Relaxed structures from a DFT study of an adlayer of iPr-amd on Si-terminated NiSi2(111)

They can include metastable forms and reference structures, such as a clean host or a free molecule. Learned potentials proposed many of the starting structures, and made any amorphous part.

A slab (C8H17N2Ni48Si96), relaxed in rev-vdW-DF2 with the first 72 atoms held:
171
Lattice="13.3188 0 0 -6.6594 11.5344 0 0 0 30" pbc="T T F"
Si 2.22 0 6
Si 8.879 0 6
Si -1.11 1.922 6
Si 5.549 1.922 6
Si 2.22 3.845 6
Si 8.879 3.845 6
Si -1.11 5.767 6
Si 5.55 5.767 6
Si -4.44 7.69 6
Si 2.22 7.69 6
Si -1.11 9.612 6
Si 5.55 9.612 6
Ni 4.44 0 6.785
Ni 11.099 0 6.785
Ni 1.11 1.922 6.785
Ni 7.769 1.922 6.785
Ni -2.22 3.845 6.785
Ni 4.44 3.845 6.785
Ni 1.11 5.767 6.785
Ni 7.769 5.767 6.785
Ni -2.22 7.69 6.785
Ni 4.44 7.69 6.785
Ni -5.549 9.612 6.785
Ni 1.11 9.612 6.785
Si 0 0 7.57
Si 6.659 0 7.57
Si 3.33 1.922 7.57
Si 9.989 1.922 7.57
Si 0 3.845 7.57
Si 6.659 3.845 7.57
Si -3.33 5.767 7.57
Si 3.33 5.767 7.57
Si 0 7.69 7.57
Si 6.659 7.69 7.57
Si -3.33 9.612 7.57
Si 3.33 9.612 7.57
Si 4.44 0 9.139
Si 11.099 0 9.139
Si 1.11 1.922 9.139
Si 7.769 1.922 9.139
Si -2.22 3.845 9.139
Si 4.44 3.845 9.139
Si 1.11 5.767 9.139
Si 7.769 5.767 9.139
Si -2.22 7.69 9.139
Si 4.44 7.69 9.139
Si -5.549 9.612 9.139
Si 1.11 9.612 9.139
Ni 0 0 9.924
Ni 6.659 0 9.924
Ni 3.33 1.922 9.924
Ni 9.989 1.922 9.924
Ni 0 3.845 9.924
Ni 6.659 3.845 9.924
Ni -3.33 5.767 9.924
Ni 3.33 5.767 9.924
Ni 0 7.69 9.924
Ni 6.659 7.69 9.924
Ni -3.33 9.612 9.924
Ni 3.33 9.612 9.924
Si 2.22 0 10.709
Si 8.879 0 10.709
Si -1.11 1.922 10.709
Si 5.549 1.922 10.709
Si 2.22 3.845 10.709
Si 8.879 3.845 10.709
Si -1.11 5.767 10.709
Si 5.55 5.767 10.709
Si -4.44 7.69 10.709
Si 2.22 7.69 10.709
Si -1.11 9.612 10.709
Si 5.55 9.612 10.709
Si 0.014 0 12.272
Si 3.333 1.93 12.275
Si 9.993 1.921 12.279
Si 0.012 3.855 12.273
Si 6.658 3.855 12.278
Si -3.325 5.789 12.279
Si 3.332 5.781 12.276
Si 0.013 7.713 12.272
Si 6.655 7.712 12.286
Si -3.325 9.622 12.279
Si 3.334 9.623 12.278
Si -0.005 11.533 12.286
Ni -1.091 1.912 13.034
Ni -1.091 5.798 13.031
Ni 2.229 0.008 13.074
Ni 5.546 1.929 13.067
Ni 2.224 3.853 13.069
Ni 8.879 3.854 13.052
Ni 5.546 5.779 13.067
Ni -4.441 7.708 13.063
Ni 2.229 7.7 13.074
Ni -1.117 9.604 13.095
Ni 5.543 9.638 13.093
Ni 2.218 11.533 13.065
Si 7.768 1.921 13.837
Si -2.2 3.853 13.752
Si 7.768 5.779 13.836
Si 4.442 -0.001 13.864
Si 11.086 0.026 13.897
Si 1.112 1.922 13.855
Si 4.437 3.85 13.856
Si 1.111 5.778 13.854
Si -2.233 7.674 13.895
Si 4.441 7.702 13.863
Si -5.551 9.62 13.868
Si 1.107 9.614 13.87
Si -1.072 1.918 15.416
Si 5.55 1.926 15.447
Si 2.219 3.854 15.449
Si 8.879 3.855 15.418
Si -1.072 5.785 15.412
Si 5.549 5.782 15.447
Si 2.23 -0.001 15.457
Si 2.229 7.711 15.457
Si 8.858 7.711 15.46
Si -1.139 9.573 15.483
Si 5.523 9.667 15.482
Si 2.198 11.53 15.462
Ni -2.145 3.853 15.993
Ni 7.775 1.942 16.137
Ni 7.775 5.766 16.136
Ni 11.052 0.087 16.225
Ni 1.129 1.923 16.169
Ni 4.437 3.853 16.166
Ni 1.129 5.784 16.167
Ni -2.268 7.615 16.223
Ni 4.448 7.719 16.174
Ni 1.087 9.599 16.18
Ni 7.748 9.642 16.177
Ni -2.21 11.523 16.175
Si 6.674 0.024 16.901
Si 13.292 0.033 16.914
Si 3.339 1.923 16.892
Si -0.008 3.853 16.888
Si 6.66 3.853 16.903
Si 3.338 5.785 16.892
Si -0.027 7.671 16.911
Si 6.673 7.685 16.899
Si -3.34 9.595 16.931
Si 3.318 9.647 16.933
Si 9.986 2.153 16.955
Si 9.985 5.555 16.957
H 9.399 0.646 18.654
N 9.8 2.649 18.744
N 9.794 5.051 18.745
H -3.937 7.051 18.655
C 9.819 3.85 19.365
H 11.721 0.887 19.493
C 9.595 1.35 19.488
C 9.581 6.348 19.489
H -1.615 6.823 19.496
H 7.497 1.808 19.849
H 7.486 5.879 19.847
C 10.852 0.794 20.161
C -2.484 6.912 20.164
C 8.328 1.283 20.345
C 8.313 6.407 20.344
H 8.04 0.226 20.445
H 8.019 7.463 20.446
H -2.644 7.983 20.358
H 4.039 11.256 20.356
C 9.836 3.85 20.873
H 11.096 1.271 21.121
H -2.239 6.437 21.124
H 10.351 2.969 21.256
H 8.812 3.847 21.27
H 10.346 4.733 21.256
H 8.459 1.686 21.357
H 8.444 6.003 21.356

A slab (C8H17N2Ni48Si96), relaxed in rev-vdW-DF2 with the first 72 atoms held:
171
Lattice="13.3188 0 0 -6.6594 11.5344 0 0 0 30" pbc="T T F"
Si 2.22 0 6
Si 8.879 0 6
Si -1.11 1.922 6
Si 5.549 1.922 6
Si 2.22 3.845 6
Si 8.879 3.845 6
Si -1.11 5.767 6
Si 5.55 5.767 6
Si -4.44 7.69 6
Si 2.22 7.69 6
Si -1.11 9.612 6
Si 5.55 9.612 6
Ni 4.44 0 6.785
Ni 11.099 0 6.785
Ni 1.11 1.922 6.785
Ni 7.769 1.922 6.785
Ni -2.22 3.845 6.785
Ni 4.44 3.845 6.785
Ni 1.11 5.767 6.785
Ni 7.769 5.767 6.785
Ni -2.22 7.69 6.785
Ni 4.44 7.69 6.785
Ni -5.549 9.612 6.785
Ni 1.11 9.612 6.785
Si 0 0 7.57
Si 6.659 0 7.57
Si 3.33 1.922 7.57
Si 9.989 1.922 7.57
Si 0 3.845 7.57
Si 6.659 3.845 7.57
Si -3.33 5.767 7.57
Si 3.33 5.767 7.57
Si 0 7.69 7.57
Si 6.659 7.69 7.57
Si -3.33 9.612 7.57
Si 3.33 9.612 7.57
Si 4.44 0 9.139
Si 11.099 0 9.139
Si 1.11 1.922 9.139
Si 7.769 1.922 9.139
Si -2.22 3.845 9.139
Si 4.44 3.845 9.139
Si 1.11 5.767 9.139
Si 7.769 5.767 9.139
Si -2.22 7.69 9.139
Si 4.44 7.69 9.139
Si -5.549 9.612 9.139
Si 1.11 9.612 9.139
Ni 0 0 9.924
Ni 6.659 0 9.924
Ni 3.33 1.922 9.924
Ni 9.989 1.922 9.924
Ni 0 3.845 9.924
Ni 6.659 3.845 9.924
Ni -3.33 5.767 9.924
Ni 3.33 5.767 9.924
Ni 0 7.69 9.924
Ni 6.659 7.69 9.924
Ni -3.33 9.612 9.924
Ni 3.33 9.612 9.924
Si 2.22 0 10.709
Si 8.879 0 10.709
Si -1.11 1.922 10.709
Si 5.549 1.922 10.709
Si 2.22 3.845 10.709
Si 8.879 3.845 10.709
Si -1.11 5.767 10.709
Si 5.55 5.767 10.709
Si -4.44 7.69 10.709
Si 2.22 7.69 10.709
Si -1.11 9.612 10.709
Si 5.55 9.612 10.709
Si 6.673 0 12.271
Si 3.334 1.921 12.279
Si 9.993 1.931 12.275
Si -0.002 3.856 12.278
Si 6.672 3.856 12.273
Si -3.327 5.781 12.276
Si 3.334 5.789 12.279
Si -0.004 7.712 12.286
Si 6.674 7.713 12.272
Si -3.325 9.623 12.278
Si 3.335 9.622 12.279
Si 6.655 11.533 12.286
Ni 5.569 1.911 13.033
Ni 5.569 5.799 13.03
Ni 8.889 0.008 13.074
Ni -1.112 1.929 13.068
Ni 2.219 3.854 13.052
Ni 8.884 3.853 13.07
Ni -1.112 5.779 13.068
Ni -4.43 7.7 13.074
Ni 2.219 7.708 13.063
Ni -1.116 9.638 13.093
Ni 5.543 9.605 13.094
Ni -4.441 11.533 13.066
Si 4.46 3.853 13.745
Si 1.11 1.921 13.84
Si 1.11 5.78 13.838
Si 4.427 0.026 13.896
Si 11.102 0 13.864
Si 7.772 1.922 13.855
Si -2.221 3.85 13.857
Si 7.771 5.778 13.854
Si -2.218 7.702 13.864
Si 4.428 7.675 13.894
Si -5.552 9.614 13.87
Si 1.109 9.62 13.868
Si -1.108 1.927 15.448
Si 5.587 1.918 15.416
Si 2.219 3.855 15.419
Si -1.108 5.782 15.448
Si 5.587 5.787 15.412
Si 8.89 0 15.457
Si 8.879 3.855 15.45
Si -4.43 7.71 15.458
Si 2.199 7.712 15.46
Si 5.522 9.575 15.482
Si -1.136 9.666 15.481
Si -4.461 11.529 15.462
Ni 4.513 3.853 15.982
Ni 1.118 1.942 16.142
Ni 1.117 5.767 16.14
Ni 4.394 0.085 16.223
Ni 7.789 1.923 16.169
Ni -2.22 3.854 16.168
Ni 7.788 5.785 16.167
Ni 4.393 7.619 16.22
Ni -2.211 7.719 16.174
Ni 1.089 9.643 16.178
Ni 7.746 9.599 16.18
Ni 4.45 11.524 16.175
Si 0.015 0.023 16.901
Si 6.633 0.034 16.915
Si 9.999 1.924 16.893
Si 0.005 3.853 16.905
Si 6.65 3.853 16.887
Si -3.321 5.785 16.892
Si 0.014 7.686 16.901
Si 6.632 7.671 16.912
Si -3.341 9.646 16.934
Si 3.32 9.596 16.932
Si 3.329 2.149 16.951
Si 3.329 5.56 16.952
H 2.82 0.645 18.693
N 3.215 2.653 18.741
N 3.207 5.05 18.74
H 2.772 7.05 18.693
C 3.335 3.852 19.355
C 3.007 1.371 19.51
C 2.979 6.329 19.51
H 5.131 0.914 19.587
H 5.09 6.842 19.566
H 0.881 1.738 19.709
H 0.862 5.918 19.721
C 4.241 0.818 20.227
C 4.206 6.908 20.218
C 1.713 1.37 20.326
C 1.69 6.305 20.333
H 4.022 7.975 20.415
H -2.574 11.278 20.41
H 1.485 0.334 20.619
H 1.442 7.337 20.625
H 4.845 3.83 20.83
C 3.742 3.852 20.808
H 4.449 1.295 21.192
H 1.759 1.972 21.244
H 4.44 6.427 21.176
H 3.381 2.981 21.349
H 3.417 4.744 21.338
H 1.753 5.706 21.252

A slab (C8H17N2Ni48Si96), relaxed in rev-vdW-DF2 with the first 72 atoms held:
171
Lattice="13.3188 0 0 -6.6594 11.5344 0 0 0 30" pbc="T T F"
Si 2.22 0 6
Si 8.879 0 6
Si -1.11 1.922 6
Si 5.549 1.922 6
Si 2.22 3.845 6
Si 8.879 3.845 6
Si -1.11 5.767 6
Si 5.55 5.767 6
Si -4.44 7.69 6
Si 2.22 7.69 6
Si -1.11 9.612 6
Si 5.55 9.612 6
Ni 4.44 0 6.785
Ni 11.099 0 6.785
Ni 1.11 1.922 6.785
Ni 7.769 1.922 6.785
Ni -2.22 3.845 6.785
Ni 4.44 3.845 6.785
Ni 1.11 5.767 6.785
Ni 7.769 5.767 6.785
Ni -2.22 7.69 6.785
Ni 4.44 7.69 6.785
Ni -5.549 9.612 6.785
Ni 1.11 9.612 6.785
Si 0 0 7.57
Si 6.659 0 7.57
Si 3.33 1.922 7.57
Si 9.989 1.922 7.57
Si 0 3.845 7.57
Si 6.659 3.845 7.57
Si -3.33 5.767 7.57
Si 3.33 5.767 7.57
Si 0 7.69 7.57
Si 6.659 7.69 7.57
Si -3.33 9.612 7.57
Si 3.33 9.612 7.57
Si 4.44 0 9.139
Si 11.099 0 9.139
Si 1.11 1.922 9.139
Si 7.769 1.922 9.139
Si -2.22 3.845 9.139
Si 4.44 3.845 9.139
Si 1.11 5.767 9.139
Si 7.769 5.767 9.139
Si -2.22 7.69 9.139
Si 4.44 7.69 9.139
Si -5.549 9.612 9.139
Si 1.11 9.612 9.139
Ni 0 0 9.924
Ni 6.659 0 9.924
Ni 3.33 1.922 9.924
Ni 9.989 1.922 9.924
Ni 0 3.845 9.924
Ni 6.659 3.845 9.924
Ni -3.33 5.767 9.924
Ni 3.33 5.767 9.924
Ni 0 7.69 9.924
Ni 6.659 7.69 9.924
Ni -3.33 9.612 9.924
Ni 3.33 9.612 9.924
Si 2.22 0 10.709
Si 8.879 0 10.709
Si -1.11 1.922 10.709
Si 5.549 1.922 10.709
Si 2.22 3.845 10.709
Si 8.879 3.845 10.709
Si -1.11 5.767 10.709
Si 5.55 5.767 10.709
Si -4.44 7.69 10.709
Si 2.22 7.69 10.709
Si -1.11 9.612 10.709
Si 5.55 9.612 10.709
Si 0.002 0.011 12.279
Si 6.671 0.013 12.275
Si 3.335 1.943 12.279
Si 9.997 1.934 12.277
Si 0 3.863 12.284
Si 6.671 3.864 12.272
Si -3.325 5.778 12.277
Si 3.333 5.775 12.278
Si 0.011 7.693 12.272
Si 6.654 7.687 12.285
Si -3.325 9.616 12.281
Si 3.331 9.62 12.274
Ni 5.567 1.951 13.036
Ni -1.093 9.608 13.039
Ni 2.221 0.013 13.058
Ni 8.885 0.009 13.069
Ni -1.104 1.932 13.074
Ni 2.22 3.86 13.064
Ni 8.888 3.852 13.069
Ni -1.113 5.79 13.085
Ni 5.54 5.756 13.093
Ni 2.226 7.696 13.072
Ni 8.878 7.689 13.06
Ni 5.544 9.618 13.062
Si 4.457 0.012 13.773
Si -5.55 9.615 13.828
Si 11.1 0.005 13.857
Si 1.117 1.934 13.865
Si 7.767 1.932 13.854
Si 4.426 3.825 13.907
Si -2.216 3.855 13.856
Si 1.111 5.77 13.866
Si 7.767 5.769 13.859
Si -2.23 7.713 13.881
Si 4.441 7.689 13.857
Si 1.112 9.613 13.854
Si 2.226 0.02 15.438
Si 8.882 0.01 15.449
Si 5.575 1.936 15.425
Si 8.89 3.861 15.448
Si -1.075 9.613 15.422
Si 5.549 9.616 15.44
Si -1.097 1.929 15.454
Si 2.205 3.858 15.463
Si 5.519 5.728 15.478
Si -1.133 5.817 15.467
Si 2.225 7.692 15.453
Si 8.858 7.687 15.453
Ni 4.503 0.012 16.021
Ni -5.546 9.634 16.121
Ni 11.102 0.007 16.168
Ni 1.13 1.919 16.181
Ni 7.786 1.937 16.165
Ni 4.394 3.769 16.24
Ni -2.212 3.868 16.163
Ni 1.092 5.793 16.172
Ni 7.749 5.757 16.167
Ni 4.447 7.68 16.165
Ni -2.26 7.761 16.2
Ni 1.129 9.615 16.167
Si 0.008 0.002 16.913
Si 6.654 0.007 16.893
Si 9.998 1.937 16.891
Si 0.001 3.849 16.88
Si 6.648 3.832 16.888
Si -3.34 5.796 16.915
Si 3.323 5.76 16.917
Si -0.025 7.719 16.911
Si 6.672 7.713 16.891
Si 3.34 9.612 16.89
Si -3.326 9.801 16.925
Si 3.324 1.691 17.083
H -4.214 8.293 18.559
H 2.461 3.783 18.698
N -3.474 10.192 18.719
N 3.289 1.06 18.905
H 4.995 3.364 19.124
C -3.875 8.91 19.415
C -3.278 11.341 19.408
H -1.801 8.221 19.521
H 1.28 2.779 19.584
C 2.279 3.233 19.633
H 7.431 9.648 19.766
C 3.348 2.181 19.913
C 4.746 2.79 20.027
H -3.014 7.027 20.005
C -2.748 8.093 20.064
H 5.523 2.022 20.158
C -5.113 9.073 20.294
H 2.292 3.972 20.449
H 7.796 8.074 20.511
H 3.077 1.751 20.882
H 4.784 3.477 20.887
C -2.899 11.192 20.869
H 4.593 0.329 21.111
H -2.591 8.326 21.127
H -2.571 10.176 21.072
H -4.898 9.557 21.256
H -3.731 11.427 21.549

A slab (C8H17N2Ni48Si96), relaxed in rev-vdW-DF2 with the first 72 atoms held:
171
Lattice="13.3188 0 0 -6.6594 11.5344 0 0 0 30" pbc="T T F"
Si 2.22 0 6
Si 8.879 0 6
Si -1.11 1.922 6
Si 5.549 1.922 6
Si 2.22 3.845 6
Si 8.879 3.845 6
Si -1.11 5.767 6
Si 5.55 5.767 6
Si -4.44 7.69 6
Si 2.22 7.69 6
Si -1.11 9.612 6
Si 5.55 9.612 6
Ni 4.44 0 6.785
Ni 11.099 0 6.785
Ni 1.11 1.922 6.785
Ni 7.769 1.922 6.785
Ni -2.22 3.845 6.785
Ni 4.44 3.845 6.785
Ni 1.11 5.767 6.785
Ni 7.769 5.767 6.785
Ni -2.22 7.69 6.785
Ni 4.44 7.69 6.785
Ni -5.549 9.612 6.785
Ni 1.11 9.612 6.785
Si 0 0 7.57
Si 6.659 0 7.57
Si 3.33 1.922 7.57
Si 9.989 1.922 7.57
Si 0 3.845 7.57
Si 6.659 3.845 7.57
Si -3.33 5.767 7.57
Si 3.33 5.767 7.57
Si 0 7.69 7.57
Si 6.659 7.69 7.57
Si -3.33 9.612 7.57
Si 3.33 9.612 7.57
Si 4.44 0 9.139
Si 11.099 0 9.139
Si 1.11 1.922 9.139
Si 7.769 1.922 9.139
Si -2.22 3.845 9.139
Si 4.44 3.845 9.139
Si 1.11 5.767 9.139
Si 7.769 5.767 9.139
Si -2.22 7.69 9.139
Si 4.44 7.69 9.139
Si -5.549 9.612 9.139
Si 1.11 9.612 9.139
Ni 0 0 9.924
Ni 6.659 0 9.924
Ni 3.33 1.922 9.924
Ni 9.989 1.922 9.924
Ni 0 3.845 9.924
Ni 6.659 3.845 9.924
Ni -3.33 5.767 9.924
Ni 3.33 5.767 9.924
Ni 0 7.69 9.924
Ni 6.659 7.69 9.924
Ni -3.33 9.612 9.924
Ni 3.33 9.612 9.924
Si 2.22 0 10.709
Si 8.879 0 10.709
Si -1.11 1.922 10.709
Si 5.549 1.922 10.709
Si 2.22 3.845 10.709
Si 8.879 3.845 10.709
Si -1.11 5.767 10.709
Si 5.55 5.767 10.709
Si -4.44 7.69 10.709
Si 2.22 7.69 10.709
Si -1.11 9.612 10.709
Si 5.55 9.612 10.709
Si 6.673 0 12.271
Si 3.334 1.921 12.279
Si 9.992 1.93 12.275
Si -0.002 3.856 12.278
Si 6.671 3.856 12.273
Si -3.327 5.781 12.276
Si 3.334 5.789 12.279
Si -0.004 7.712 12.286
Si 6.673 7.713 12.272
Si -3.325 9.623 12.278
Si 3.335 9.622 12.279
Si 6.654 11.533 12.286
Ni 5.568 1.912 13.034
Ni 5.569 5.798 13.031
Ni 8.889 0.008 13.074
Ni -1.114 1.929 13.067
Ni 2.22 3.854 13.052
Ni 8.883 3.853 13.069
Ni -1.113 5.779 13.068
Ni -4.431 7.7 13.074
Ni 2.219 7.708 13.063
Ni -1.116 9.638 13.094
Ni 5.543 9.604 13.094
Ni -4.441 11.533 13.065
Si 1.109 1.921 13.836
Si 4.46 3.853 13.751
Si 1.109 5.779 13.837
Si 4.426 0.026 13.897
Si 11.102 -0.001 13.864
Si 7.771 1.922 13.855
Si -2.222 3.85 13.856
Si 7.771 5.778 13.854
Si -2.218 7.702 13.864
Si 4.427 7.675 13.894
Si -5.552 9.614 13.869
Si 1.108 9.62 13.868
Si -1.11 1.926 15.446
Si 5.588 1.918 15.416
Si 2.22 3.854 15.418
Si 8.879 3.854 15.449
Si -1.109 5.782 15.448
Si 5.588 5.785 15.412
Si 8.889 -0.001 15.457
Si -4.43 7.71 15.457
Si 2.198 7.711 15.461
Si 5.521 9.574 15.482
Si -1.137 9.667 15.482
Si -4.461 11.531 15.462
Ni 4.515 3.852 15.992
Ni 1.116 1.942 16.136
Ni 1.117 5.766 16.139
Ni 4.393 0.087 16.225
Ni 7.789 1.923 16.169
Ni -2.222 3.854 16.167
Ni 7.789 5.784 16.167
Ni 4.393 7.615 16.221
Ni -2.211 7.719 16.175
Ni 1.089 9.642 16.178
Ni 7.747 9.6 16.18
Ni 4.449 11.523 16.174
Si 0.015 0.024 16.9
Si 6.633 0.034 16.915
Si 9.999 1.923 16.892
Si 0.002 3.853 16.904
Si 6.652 3.852 16.888
Si -3.321 5.785 16.892
Si 0.014 7.685 16.901
Si 6.633 7.672 16.91
Si -3.341 9.647 16.934
Si 3.32 9.595 16.931
Si 3.327 2.153 16.955
Si 3.328 5.555 16.956
H 2.694 0.657 18.649
N 3.136 2.651 18.742
N 3.153 5.053 18.746
H 2.771 7.059 18.664
C 3.171 3.851 19.365
H 5.021 0.852 19.497
C 2.905 1.355 19.485
C 2.966 6.352 19.495
H 5.099 6.783 19.49
H 0.816 1.855 19.842
H 0.866 5.918 19.868
C 4.148 0.77 20.16
C 4.234 6.894 20.16
C 1.635 1.315 20.339
H 4.097 7.971 20.346
H -2.687 11.234 20.346
H 1.325 0.264 20.441
C 1.706 6.429 20.36
H 1.432 7.489 20.47
C 3.201 3.848 20.873
H 4.394 1.235 21.125
H 4.472 6.422 21.123
H 3.704 2.957 21.249
H 2.181 3.863 21.28
H 3.73 4.722 21.251
H 1.772 1.717 21.351
H 1.838 6.018 21.369

A slab (C8H17N2Ni48Si96), relaxed in rev-vdW-DF2 with the first 72 atoms held:
171
Lattice="13.3188 0 0 -6.6594 11.5344 0 0 0 30" pbc="T T F"
Si 2.22 0 6
Si 8.879 0 6
Si -1.11 1.922 6
Si 5.549 1.922 6
Si 2.22 3.845 6
Si 8.879 3.845 6
Si -1.11 5.767 6
Si 5.55 5.767 6
Si -4.44 7.69 6
Si 2.22 7.69 6
Si -1.11 9.612 6
Si 5.55 9.612 6
Ni 4.44 0 6.785
Ni 11.099 0 6.785
Ni 1.11 1.922 6.785
Ni 7.769 1.922 6.785
Ni -2.22 3.845 6.785
Ni 4.44 3.845 6.785
Ni 1.11 5.767 6.785
Ni 7.769 5.767 6.785
Ni -2.22 7.69 6.785
Ni 4.44 7.69 6.785
Ni -5.549 9.612 6.785
Ni 1.11 9.612 6.785
Si 0 0 7.57
Si 6.659 0 7.57
Si 3.33 1.922 7.57
Si 9.989 1.922 7.57
Si 0 3.845 7.57
Si 6.659 3.845 7.57
Si -3.33 5.767 7.57
Si 3.33 5.767 7.57
Si 0 7.69 7.57
Si 6.659 7.69 7.57
Si -3.33 9.612 7.57
Si 3.33 9.612 7.57
Si 4.44 0 9.139
Si 11.099 0 9.139
Si 1.11 1.922 9.139
Si 7.769 1.922 9.139
Si -2.22 3.845 9.139
Si 4.44 3.845 9.139
Si 1.11 5.767 9.139
Si 7.769 5.767 9.139
Si -2.22 7.69 9.139
Si 4.44 7.69 9.139
Si -5.549 9.612 9.139
Si 1.11 9.612 9.139
Ni 0 0 9.924
Ni 6.659 0 9.924
Ni 3.33 1.922 9.924
Ni 9.989 1.922 9.924
Ni 0 3.845 9.924
Ni 6.659 3.845 9.924
Ni -3.33 5.767 9.924
Ni 3.33 5.767 9.924
Ni 0 7.69 9.924
Ni 6.659 7.69 9.924
Ni -3.33 9.612 9.924
Ni 3.33 9.612 9.924
Si 2.22 0 10.709
Si 8.879 0 10.709
Si -1.11 1.922 10.709
Si 5.549 1.922 10.709
Si 2.22 3.845 10.709
Si 8.879 3.845 10.709
Si -1.11 5.767 10.709
Si 5.55 5.767 10.709
Si -4.44 7.69 10.709
Si 2.22 7.69 10.709
Si -1.11 9.612 10.709
Si 5.55 9.612 10.709
Si 0.005 0.007 12.275
Si 6.673 0.024 12.272
Si 3.34 1.932 12.276
Si 9.99 1.918 12.286
Si 0.01 3.849 12.278
Si 6.667 3.855 12.278
Si 3.35 5.775 12.286
Si 9.985 5.771 12.279
Si 0.016 7.705 12.279
Si 6.652 7.702 12.272
Si -3.327 9.628 12.273
Si 3.336 9.622 12.279
Ni 8.86 7.701 13.034
Ni -1.093 9.645 13.031
Ni 2.225 0.008 13.069
Ni -1.103 1.924 13.068
Ni 5.554 1.936 13.074
Ni 2.231 3.848 13.067
Ni 8.879 3.843 13.066
Ni -1.102 5.772 13.052
Ni 5.575 5.776 13.093
Ni 2.236 7.698 13.063
Ni 5.551 9.625 13.074
Ni 2.216 11.525 13.095
Si 11.097 3.844 13.839
Si 1.121 5.773 13.835
Si -2.223 7.712 13.751
Si 4.448 0.008 13.853
Si 11.097 0.003 13.864
Si 1.115 1.924 13.856
Si 7.772 1.922 13.87
Si 4.449 3.853 13.863
Si 7.798 5.77 13.896
Si 4.447 7.693 13.868
Si -5.551 9.614 13.855
Si 1.103 9.594 13.895
Si 2.228 0.006 15.449
Si -1.108 1.927 15.448
Si 2.232 3.853 15.447
Si -1.102 5.773 15.419
Si 8.856 7.722 15.416
Si -1.113 9.656 15.412
Si 5.563 1.942 15.458
Si 8.886 3.825 15.463
Si 5.609 5.773 15.481
Si 2.248 7.683 15.46
Si 5.543 9.622 15.457
Si 2.2 11.492 15.483
Ni -2.25 7.761 15.991
Ni -2.207 3.863 16.141
Ni 1.105 5.773 16.135
Ni 4.444 0.027 16.167
Ni 11.083 0.004 16.175
Ni 1.118 1.926 16.167
Ni 7.77 1.897 16.18
Ni 4.46 3.868 16.174
Ni 7.867 5.772 16.223
Ni 4.475 7.688 16.177
Ni 1.069 9.535 16.223
Ni -5.559 9.631 16.168
Si -0.005 0.01 16.892
Si 3.34 1.94 16.892
Si 10.001 1.949 16.903
Si 0.006 3.852 16.904
Si 6.695 3.853 16.933
Si 3.318 5.777 16.899
Si 6.7 7.685 16.913
Si -3.319 9.611 16.888
Si 3.32 9.596 16.931
Si -0.003 11.503 16.911
Si -3.13 5.883 16.955
Si -0.183 7.583 16.956
H 9.142 4.668 18.664
N -2.618 5.988 18.746
N -0.525 7.167 18.743
H 1.421 7.784 18.652
C -1.584 6.601 19.365
C 9.66 5.188 19.495
H 8.231 6.829 19.479
C 0.711 7.616 19.487
H 0.08 9.699 19.495
H 1.327 5.56 19.845
H 11.07 3.574 19.876
C 8.563 6.027 20.155
C 0.591 8.986 20.159
H 7.696 5.377 20.348
C 1.381 6.539 20.343
H 1.605 9.375 20.342
C 10.211 4.056 20.366
H 2.445 6.8 20.448
H 9.423 3.296 20.475
C -1.597 6.628 20.873
H 8.857 6.476 21.114
H 0.068 8.968 21.125
H -1.075 7.507 21.25
H -1.101 5.735 21.279
H -2.618 6.651 21.253
H 10.501 4.376 21.374
H 0.962 6.455 21.353
